Relaxed structures: Fm-3m ScAs(100) on P63/mmc Ti(10-11)

3 cells of ScAs(100) on 3 of Ti(10-11), with [001] along [2-1-1-3]; the film is strained by +4.6% and −1.0% in the plane and −0.5% along its normal. The learned potential PET-MAD placed the film on the substrate, for up to three pairs of terminations. DFT then relaxed up to 6 Å on each side of the interface, with the rest of the substrate held and the rest of the film rigid, and the same atoms of each slab alone.

The interface (15 As, 15 Sc and 36 Ti atoms), relaxed in r2SCAN+rVV10:
66
Lattice="1.465 5.2863 0 -8.79 0 0 0 0 38.4" pbc="T T F"
Ti -5.869 5.172 7.037
Ti -2.938 5.172 7.037
Ti -0.008 5.172 7.037
Ti -7.336 2.736 7.422
Ti -4.406 2.736 7.422
Ti -1.476 2.736 7.422
Ti -5.859 1.008 9.064
Ti -2.929 1.008 9.064
Ti 0.001 1.008 9.064
Ti -5.864 3.883 9.495
Ti -2.934 3.883 9.495
Ti -0.004 3.883 9.495
Ti -7.326 2.244 11.33
Ti -4.396 2.244 11.33
Ti -1.466 2.244 11.33
Ti -7.325 5.09 11.698
Ti -4.395 5.09 11.698
Ti -1.465 5.09 11.698
Ti -5.86 3.461 13.553
Ti -2.93 3.461 13.553
Ti 0 3.461 13.553
Ti -7.209 0.973 13.903
Ti -4.329 0.974 13.916
Ti -1.406 0.987 13.898
Ti -1.497 4.643 15.798
Ti -4.413 4.621 15.921
Ti -2.743 2.156 16.039
Ti -7.246 5.069 15.965
Ti -5.644 2.083 16.094
Ti 0.424 2.553 16.125
Ti -4.361 0.42 18.092
Ti -7.154 0.941 18.157
Ti -1.066 1.656 18.185
Ti -6.425 3.604 18.178
Ti -3.608 3.078 18.303
Ti -0.354 4.29 18.252
As -2.742 1.022 20.186
As 0.671 2.68 20.181
As -4.676 4.608 20.189
Sc -0.063 0.039 20.696
Sc -5.414 1.955 20.688
Sc -1.986 3.67 20.692
As -0.042 0.105 23.272
Sc -2.723 1 23.268
As -5.403 1.886 23.267
Sc 0.692 2.743 23.266
As -1.989 3.64 23.272
Sc -4.672 4.533 23.268
Sc -0.035 0.114 25.963
As -2.721 0.995 25.963
Sc -5.407 1.876 25.963
As 0.698 2.757 25.963
Sc -1.988 3.638 25.963
As -4.674 4.519 25.963
As -0.036 0.116 28.661
Sc -2.717 0.996 28.687
As -5.408 1.878 28.661
Sc 0.701 2.758 28.687
As -1.989 3.64 28.661
Sc -4.671 4.521 28.687
Sc -0.034 0.12 31.283
Sc -5.406 1.882 31.283
Sc -1.988 3.644 31.283
As -2.717 0.998 31.461
As 0.701 2.76 31.461
As -4.671 4.522 31.461

The strained slab of Fm-3m ScAs(100) alone (15 As and 15 Sc atoms), relaxed in r2SCAN+rVV10:
30
Lattice="1.465 5.2863 0 -8.79 0 0 0 0 24" pbc="T T F"
As -2.672 0.946 6.503
As 0.746 2.709 6.503
As -4.625 4.471 6.501
Sc 0.011 0.069 6.681
Sc -5.36 1.83 6.681
Sc -1.943 3.592 6.681
As 0.011 0.064 9.302
Sc -2.674 0.943 9.272
As -5.361 1.826 9.302
Sc 0.743 2.707 9.273
As -1.942 3.588 9.302
Sc -4.627 4.468 9.273
Sc 0.012 0.063 12.001
As -2.674 0.944 12.001
Sc -5.36 1.825 12.001
As 0.744 2.707 12.001
Sc -1.941 3.587 12.001
As -4.627 4.469 12.001
As 0.011 0.065 14.699
Sc -2.671 0.945 14.725
As -5.361 1.827 14.699
Sc 0.748 2.707 14.725
As -1.942 3.589 14.699
Sc -4.624 4.47 14.725
Sc 0.013 0.069 17.321
Sc -5.359 1.831 17.321
Sc -1.941 3.593 17.321
As -2.671 0.947 17.499
As 0.748 2.709 17.499
As -4.624 4.472 17.499
